Relaxed structures: P41212 Ti5Si4(001) on Pm-3m SrMg(100)

2 cells of Ti5Si4(001) on 5 of SrMg(100), with [1-10] along [012]; the film is strained by −1.1% and −1.1% in the plane and +0.6% along its normal. The learned potential PET-MAD placed the film on the substrate, for up to three pairs of terminations. DFT then relaxed up to 6 Å on each side of the interface, with the rest of the substrate held and the rest of the film rigid, and the same atoms of each slab alone.

The interface (15 Mg, 32 Si, 15 Sr and 40 Ti atoms), relaxed in r2SCAN+rVV10:
102
Lattice="4.1791 8.3582 0 -8.3582 4.1791 0 0 0 38.4" pbc="T T F"
Sr -0.002 0.006 7.668
Sr -4.181 4.185 7.668
Sr -0.002 4.185 7.668
Sr -4.182 8.364 7.668
Sr -0.002 8.364 7.668
Mg -2.09 2.093 9.737
Mg -6.269 6.272 9.737
Mg -2.09 6.272 9.737
Mg 2.089 6.272 9.737
Mg -2.09 10.451 9.737
Sr -4.182 4.179 11.797
Sr -0.003 4.179 11.797
Sr -4.182 8.358 11.797
Sr -0.003 8.358 11.797
Sr 4.176 8.358 11.797
Mg -6.181 6.375 13.738
Mg 2.236 6.351 13.917
Mg -2.27 6.635 14.011
Mg -2.103 10.12 14.145
Mg -2.267 1.641 14.249
Sr -0.189 4.384 15.61
Sr -4.217 4.145 16.067
Sr -7.813 4.442 16.119
Sr -4.6 8.16 16.348
Mg 1.891 6.934 16.824
Mg -2.102 1.762 17.348
Sr -1.033 8.744 17.558
Mg 1.006 2.979 18.509
Mg -1.825 4.546 18.576
Mg -3.887 10.696 18.601
Si -5.746 3.483 19.077
Si 0.531 5.7 19.062
Ti -4.552 5.835 19.311
Ti 1.857 8.011 19.422
Si -3.407 8.182 19.577
Si -1.23 1.99 19.788
Ti -3.552 2.743 20.09
Ti -5.655 9.018 20.153
Ti -7.645 4.763 20.254
Ti -1.422 6.899 20.306
Si -0.026 8.81 20.849
Si -6.267 6.704 20.911
Si -2.843 4.971 20.982
Si 3.474 7.028 21.023
Ti -2.468 9.983 21.325
Ti -0.382 3.775 21.381
Ti -5.29 4.377 21.67
Ti 0.978 6.468 21.687
Ti -3.938 7.097 22.158
Ti 2.34 9.164 22.176
Si 1.937 4.215 22.526
Si -0.154 10.48 22.495
Si -1.439 5.879 22.68
Si -3.501 12.126 22.674
Ti -7.008 6.04 23.242
Ti -0.738 8.14 23.229
Ti -2.871 3.937 23.298
Ti -4.956 10.203 23.323
Si -0.953 2.548 23.848
Si -3.036 8.813 23.844
Si -4.745 5.423 24.003
Si 1.519 7.51 24.008
Ti 0.282 5.022 24.386
Ti -1.793 11.285 24.378
Ti -5.357 7.85 24.793
Ti 0.912 9.939 24.793
Ti -2.611 6.484 25.183
Ti 3.657 8.573 25.183
Si 0.72 2.701 25.562
Si -1.37 8.97 25.562
Si -3.864 4.01 25.729
Si 2.405 6.099 25.729
Ti -1.608 3.296 26.252
Ti -5.8 5.432 26.334
Ti 0.469 7.522 26.334
Ti -3.698 9.564 26.252
Si -0.917 5.606 26.902
Si -3.006 11.874 26.902
Si -4.266 7.299 27.061
Si 2.003 9.389 27.061
Ti 1.569 4.342 27.417
Ti -0.52 10.611 27.417
Ti 0.212 1.628 27.852
Ti -1.877 7.897 27.852
Ti -3.225 5.177 28.321
Ti 3.043 7.266 28.321
Si -0.826 3.934 28.572
Si -2.916 10.202 28.572
Si -5.724 6.411 28.695
Si 0.544 8.501 28.695
Ti -6.359 4.115 29.331
Ti -0.09 6.204 29.331
Ti -2.123 2.02 29.42
Ti -4.213 8.288 29.42
Si -4.12 3.324 30.003
Si 2.148 5.413 30.003
Ti 0.845 3.144 30.194
Ti -1.245 9.413 30.194
Si -0.188 0.672 30.314
Si -2.278 6.941 30.314
Ti -1.899 4.464 30.778
Ti -3.989 10.732 30.778

The strained slab of P41212 Ti5Si4(001) alone (32 Si and 40 Ti atoms), relaxed in r2SCAN+rVV10:
72
Lattice="4.1791 8.3582 0 -8.3582 4.1791 0 0 0 25.6" pbc="T T F"
Si -5.693 3.508 6.995
Si 0.575 5.597 6.995
Ti -4.508 5.815 7.146
Ti 1.761 7.904 7.146
Si -1.287 1.834 7.42
Si -3.377 8.103 7.42
Ti -3.512 2.746 7.898
Ti -5.601 9.015 7.898
Ti -7.613 4.757 7.962
Ti -1.344 6.846 7.962
Si -6.278 6.709 8.627
Si -0.009 8.799 8.627
Si -2.771 4.944 8.717
Si 3.498 7.033 8.717
Ti -0.348 3.771 8.955
Ti -2.438 10.04 8.956
Ti -5.25 4.41 9.478
Ti 1.019 6.499 9.478
Ti -3.917 7.056 9.953
Ti 2.352 9.146 9.953
Si 1.952 4.21 10.259
Si -0.137 10.478 10.259
Si -1.396 5.862 10.396
Si -3.486 12.13 10.396
Ti -6.989 6.039 11.002
Ti -0.72 8.128 11.002
Ti -2.848 3.941 11.067
Ti -4.938 10.21 11.067
Si -0.927 2.554 11.586
Si -3.017 8.823 11.586
Si -4.729 5.425 11.778
Si 1.54 7.514 11.778
Ti 0.307 5.033 12.14
Ti -1.783 11.302 12.14
Ti -5.339 7.852 12.549
Ti 0.929 9.942 12.549
Ti -2.594 6.486 12.939
Ti 3.675 8.575 12.939
Si 0.738 2.703 13.318
Si -1.352 8.972 13.318
Si -3.846 4.012 13.486
Si 2.423 6.102 13.486
Ti -1.591 3.298 14.008
Ti -3.68 9.566 14.008
Ti -5.782 5.434 14.09
Ti 0.486 7.524 14.09
Si -0.899 5.608 14.658
Si -2.989 11.876 14.658
Si -4.248 7.301 14.818
Si 2.021 9.391 14.818
Ti 1.587 4.344 15.173
Ti -0.503 10.613 15.173
Ti 0.23 1.63 15.608
Ti -1.86 7.899 15.608
Ti -3.208 5.179 16.078
Ti 3.061 7.269 16.078
Si -0.808 3.936 16.328
Si -2.898 10.205 16.328
Si -5.707 6.413 16.452
Si 0.562 8.503 16.452
Ti -6.341 4.117 17.088
Ti -0.073 6.206 17.088
Ti -2.106 2.022 17.176
Ti -4.195 8.29 17.176
Si -4.103 3.326 17.759
Si 2.166 5.416 17.759
Ti 0.862 3.146 17.951
Ti -1.227 9.415 17.951
Si -0.17 0.675 18.07
Si -2.26 6.943 18.07
Ti -1.881 4.466 18.534
Ti -3.971 10.735 18.534

The interface (15 Mg, 32 Si, 15 Sr and 40 Ti atoms), relaxed in r2SCAN+rVV10:
102
Lattice="4.1791 8.3582 0 -8.3582 4.1791 0 0 0 35.84" pbc="T T F"
Sr -0.002 0.006 6.505
Sr -4.181 4.185 6.505
Sr -0.002 4.185 6.505
Sr -4.182 8.364 6.505
Sr -0.002 8.364 6.505
Mg -2.09 2.093 8.574
Mg -6.269 6.272 8.574
Mg -2.09 6.272 8.574
Mg 2.089 6.272 8.574
Mg -2.09 10.451 8.574
Sr -4.182 4.179 10.634
Sr -0.003 4.179 10.634
Sr -4.182 8.358 10.634
Sr -0.003 8.358 10.634
Sr 4.176 8.358 10.634
Mg -1.932 6.526 12.743
Mg -2.186 1.995 12.794
Mg 1.907 6.075 12.827
Mg -6.291 6.533 12.908
Mg -1.931 10.179 12.962
Sr -3.95 4.328 14.404
Sr 4.105 8.3 14.394
Sr -0.098 4.197 15.283
Sr 0.104 8.055 15.329
Sr -4.265 8.476 15.317
Mg -1.917 10.943 16.25
Mg -6.175 5.721 16.396
Mg -2.287 2.051 16.551
Mg -2.514 6.49 17.499
Mg -0.373 0.231 17.676
Ti 2.305 5.838 17.82
Ti -3.991 3.85 17.881
Si -1.495 4.17 18.38
Si -3.544 10.396 18.352
Ti 0.976 3.172 18.49
Ti -0.999 9.374 18.494
Si 1.315 8.119 18.591
Si -4.999 6.072 18.756
Ti -0.046 6.119 19.244
Ti -6.32 4.029 19.251
Ti -4.25 8.279 19.419
Ti -2.154 1.978 19.479
Si -1.944 7.611 20.019
Si 0.162 1.361 20.055
Si -4.428 2.727 20.132
Si 1.847 4.829 20.122
Ti -3.191 5.124 20.433
Ti 3.07 7.215 20.422
Ti -0.473 3.775 20.847
Ti -2.561 10.037 20.837
Ti -6.105 6.627 21.305
Ti 0.167 8.704 21.272
Si -7.327 4.061 21.649
Si -1.061 6.157 21.642
Si -2.762 2.822 21.835
Si -4.847 9.093 21.813
Ti -0.845 1.414 22.383
Ti -2.933 7.683 22.375
Ti -5.067 3.496 22.464
Ti 1.2 5.591 22.45
Si -4.37 5.76 22.987
Si 1.895 7.851 22.988
Si 0.598 3.27 23.149
Si -1.487 9.534 23.144
Ti -1.884 4.519 23.538
Ti -3.974 10.787 23.538
Ti -6.799 5.144 23.936
Ti -0.53 7.233 23.936
Ti -5.42 7.886 24.328
Ti 0.848 9.976 24.328
Si -2.939 6.641 24.692
Si 3.33 8.73 24.692
Si 0.453 4.934 24.874
Si -1.636 11.203 24.874
Ti -4.442 4.77 25.414
Ti 1.827 6.86 25.414
Ti -0.256 2.635 25.46
Ti -2.345 8.904 25.46
Si -2.513 3.326 26.073
Si -4.603 9.595 26.073
Si -6.26 6.248 26.199
Si 0.008 8.338 26.199
Ti -1.303 5.836 26.529
Ti -3.393 12.105 26.529
Ti -3.983 7.179 26.972
Ti 2.286 9.269 26.972
Ti 1.65 4.37 27.489
Ti -0.44 10.639 27.489
Si 0.404 1.936 27.82
Si -3.435 4.722 27.759
Si 2.834 6.812 27.759
Si -1.685 8.205 27.82
Ti -1.524 3.296 28.488
Ti -3.614 9.565 28.488
Ti -5.65 5.441 28.55
Ti 0.619 7.531 28.55
Si -0.26 5.308 29.029
Si -2.349 11.577 29.029
Ti -2.542 6.438 29.317
Ti 3.727 8.528 29.317
Si -4.84 7.618 29.411
Si 1.429 9.708 29.411

The strained slab of P41212 Ti5Si4(001) alone (32 Si and 40 Ti atoms), relaxed in r2SCAN+rVV10:
72
Lattice="4.1791 8.3582 0 -8.3582 4.1791 0 0 0 25.6" pbc="T T F"
Ti -3.876 3.812 7.053
Ti 2.393 5.902 7.053
Si -1.398 4.173 7.488
Si -3.488 10.442 7.488
Ti 1.053 3.153 7.659
Ti -1.037 9.422 7.659
Si -5.037 6.029 7.788
Si 1.232 8.119 7.788
Ti -6.34 4.003 8.392
Ti -0.071 6.092 8.392
Ti -2.147 1.973 8.503
Ti -4.236 8.241 8.503
Si 0.15 1.348 9.143
Si -1.939 7.616 9.143
Si -4.405 2.748 9.259
Si 1.863 4.838 9.259
Ti -3.181 5.129 9.475
Ti 3.087 7.219 9.475
Ti -0.447 3.775 9.983
Ti -2.537 10.043 9.983
Ti -6.109 6.631 10.42
Ti 0.16 8.721 10.42
Si -7.324 4.075 10.771
Si -1.056 6.164 10.771
Si -2.748 2.823 10.936
Si -4.838 9.092 10.936
Ti -0.836 1.418 11.497
Ti -2.926 7.687 11.497
Ti -5.056 3.499 11.582
Ti 1.212 5.589 11.582
Si -4.369 5.767 12.116
Si 1.9 7.856 12.116
Si 0.607 3.269 12.279
Si -1.483 9.538 12.279
Ti -1.876 4.52 12.662
Ti -3.966 10.789 12.662
Ti -6.791 5.145 13.06
Ti -0.522 7.235 13.06
Ti -5.412 7.888 13.451
Ti 0.856 9.978 13.451
Si -2.931 6.642 13.816
Si 3.338 8.732 13.816
Si 0.461 4.936 13.998
Si -1.629 11.205 13.998
Ti -4.434 4.772 14.538
Ti 1.834 6.862 14.538
Ti -0.248 2.637 14.584
Ti -2.337 8.906 14.584
Si -2.506 3.328 15.197
Si -4.595 9.596 15.197
Si -6.252 6.25 15.323
Si 0.016 8.339 15.323
Ti -1.296 5.838 15.652
Ti -3.385 12.107 15.652
Ti -3.975 7.181 16.096
Ti 2.293 9.27 16.096
Ti 1.657 4.372 16.613
Ti -0.432 10.64 16.613
Si 0.412 1.938 16.944
Si -3.427 4.723 16.883
Si 2.841 6.813 16.883
Si -1.677 8.207 16.944
Ti -1.516 3.298 17.611
Ti -3.606 9.566 17.611
Ti -5.642 5.443 17.674
Ti 0.627 7.532 17.674
Si -0.252 5.31 18.152
Si -2.341 11.579 18.152
Ti -2.534 6.44 18.441
Ti 3.734 8.529 18.441
Si -4.832 7.62 18.535
Si 1.436 9.709 18.535

The interface (15 Mg, 32 Si, 15 Sr and 40 Ti atoms), relaxed in r2SCAN+rVV10:
102
Lattice="4.1791 8.3582 0 -8.3582 4.1791 0 0 0 36" pbc="T T F"
Sr -0.002 0.006 6.533
Sr -4.181 4.185 6.533
Sr -0.002 4.185 6.533
Sr -4.182 8.364 6.533
Sr -0.002 8.364 6.533
Mg -2.09 2.093 8.601
Mg -6.269 6.272 8.601
Mg -2.09 6.272 8.601
Mg 2.089 6.272 8.601
Mg -2.09 10.451 8.601
Sr -4.182 4.179 10.662
Sr -0.003 4.179 10.662
Sr -4.182 8.358 10.662
Sr -0.003 8.358 10.662
Sr 4.176 8.358 10.662
Mg -2.087 10.427 12.636
Mg -2.023 6.297 12.672
Mg 1.949 6.237 12.785
Mg -1.888 2.012 12.863
Mg -6.371 6.341 12.969
Sr -3.918 4.086 14.568
Sr -4.149 12.296 14.744
Sr -0.298 8.394 14.911
Sr -4.207 8.53 15.02
Sr 0.112 4.535 15.511
Mg -6.1 5.774 16.242
Mg -1.972 1.824 16.291
Mg -1.763 11.068 16.982
Mg -3.131 6.212 17.218
Mg 1.995 7.153 17.163
Si 0.238 2.426 17.686
Si -1.952 8.581 17.651
Ti -2.191 3.701 18.413
Ti 0.458 9.371 18.445
Ti -4.235 9.888 18.439
Ti -5.722 7.357 18.523
Ti -7.225 4.542 19.092
Ti -0.824 6.662 19.105
Si -4.588 3.262 19.22
Si 1.647 5.369 19.182
Si -1.291 1.473 19.255
Si -3.27 7.741 19.503
Ti -4.028 5.509 20.029
Ti -1.871 9.745 20.036
Ti 0.19 3.461 20.055
Ti 2.253 7.617 20.064
Si -1.707 4.861 20.688
Si -3.791 11.113 20.702
Si -6.263 6.202 20.778
Si 0.03 8.315 20.794
Ti -2.906 2.394 21.16
Ti -5.027 8.672 21.15
Ti -5.679 3.769 21.554
Ti 0.594 5.861 21.558
Ti -0.027 0.931 21.968
Ti -2.104 7.212 21.979
Si -3.388 4.703 22.36
Si 2.884 6.791 22.372
Si 1.21 3.438 22.493
Si -0.872 9.712 22.492
Ti -1.053 4.121 23.073
Ti -5.229 6.173 23.124
Ti 1.048 8.262 23.124
Ti -3.134 10.391 23.086
Si -1.738 1.814 23.695
Si -3.827 8.083 23.695
Si -6.73 4.302 23.86
Si -0.462 6.391 23.86
Ti -4.212 3.064 24.236
Ti 2.057 5.153 24.236
Ti -2.852 5.783 24.623
Ti 3.417 7.872 24.623
Ti 0.599 2.248 25.026
Ti -1.491 8.517 25.026
Si -1.868 3.493 25.39
Si -3.957 9.761 25.39
Si -5.295 5.198 25.545
Si 0.974 7.287 25.545
Ti -4.568 7.452 26.131
Ti 1.7 9.541 26.131
Ti -0.44 5.333 26.189
Ti -2.529 11.601 26.189
Si 1.476 3.933 26.788
Si -0.614 10.202 26.788
Si -0.207 0.59 26.917
Si -2.296 6.859 26.917
Ti -3.529 4.328 27.152
Ti 2.74 6.418 27.152
Ti -0.789 2.969 27.711
Ti -2.878 9.238 27.711
Ti -6.4 5.794 27.997
Ti -0.132 7.883 27.997
Si -3.127 2.086 28.524
Si -5.216 8.355 28.524
Si -1.516 5.34 28.605
Si -3.605 11.608 28.605
Ti 0.796 4.736 29.142
Ti -1.294 11.005 29.142
Ti -1.27 0.653 29.21
Ti -3.36 6.922 29.21
Si -4.536 4.841 29.524
Si 1.733 6.93 29.524

The strained slab of P41212 Ti5Si4(001) alone (32 Si and 40 Ti atoms), relaxed in r2SCAN+rVV10:
72
Lattice="4.1791 8.3582 0 -8.3582 4.1791 0 0 0 25.6" pbc="T T F"
Si 0.024 2.45 6.904
Si -2.066 8.719 6.904
Ti -2.205 3.64 7.623
Ti -4.295 9.909 7.623
Ti -5.761 7.238 7.664
Ti 0.508 9.327 7.664
Si -4.643 3.226 8.301
Si 1.625 5.316 8.301
Ti -7.148 4.646 8.366
Ti -0.88 6.736 8.366
Si -1.252 1.459 8.62
Si -3.342 7.727 8.62
Ti -4.053 5.471 9.214
Ti 2.216 7.561 9.214
Ti 0.191 3.454 9.291
Ti -1.899 9.723 9.291
Si -1.725 4.858 9.854
Si -3.815 11.127 9.853
Si -6.226 6.253 10
Si 0.042 8.343 10
Ti -2.931 2.411 10.358
Ti -5.02 8.68 10.358
Ti -5.69 3.775 10.73
Ti 0.579 5.864 10.73
Ti -0.032 0.949 11.153
Ti -2.122 7.217 11.153
Si -3.403 4.715 11.547
Si 2.866 6.805 11.547
Si 1.206 3.449 11.712
Si -0.884 9.718 11.712
Ti -1.063 4.134 12.256
Ti -5.227 6.188 12.324
Ti 1.041 8.278 12.324
Ti -3.153 10.403 12.256
Si -1.743 1.828 12.882
Si -3.833 8.097 12.882
Si -6.736 4.316 13.047
Si -0.467 6.405 13.047
Ti -4.217 3.078 13.422
Ti 2.051 5.167 13.422
Ti -2.857 5.796 13.809
Ti 3.411 7.886 13.809
Ti 0.593 2.262 14.212
Ti -1.496 8.53 14.212
Si -1.873 3.506 14.577
Si -3.963 9.775 14.577
Si -5.3 5.212 14.732
Si 0.968 7.301 14.732
Ti -4.574 7.465 15.318
Ti 1.695 9.555 15.318
Ti -0.445 5.346 15.375
Ti -2.535 11.615 15.375
Si 1.47 3.947 15.975
Si -0.619 10.216 15.975
Si -0.212 0.604 16.104
Si -2.302 6.872 16.104
Ti -3.535 4.342 16.338
Ti 2.734 6.432 16.338
Ti -0.794 2.983 16.898
Ti -2.884 9.251 16.898
Ti -6.406 5.807 17.184
Ti -0.137 7.897 17.184
Si -3.133 2.1 17.711
Si -5.222 8.368 17.711
Si -1.521 5.353 17.792
Si -3.611 11.622 17.792
Ti 0.79 4.75 18.328
Ti -1.299 11.019 18.328
Ti -1.276 0.667 18.397
Ti -3.366 6.936 18.397
Si -4.542 4.854 18.711
Si 1.727 6.944 18.711
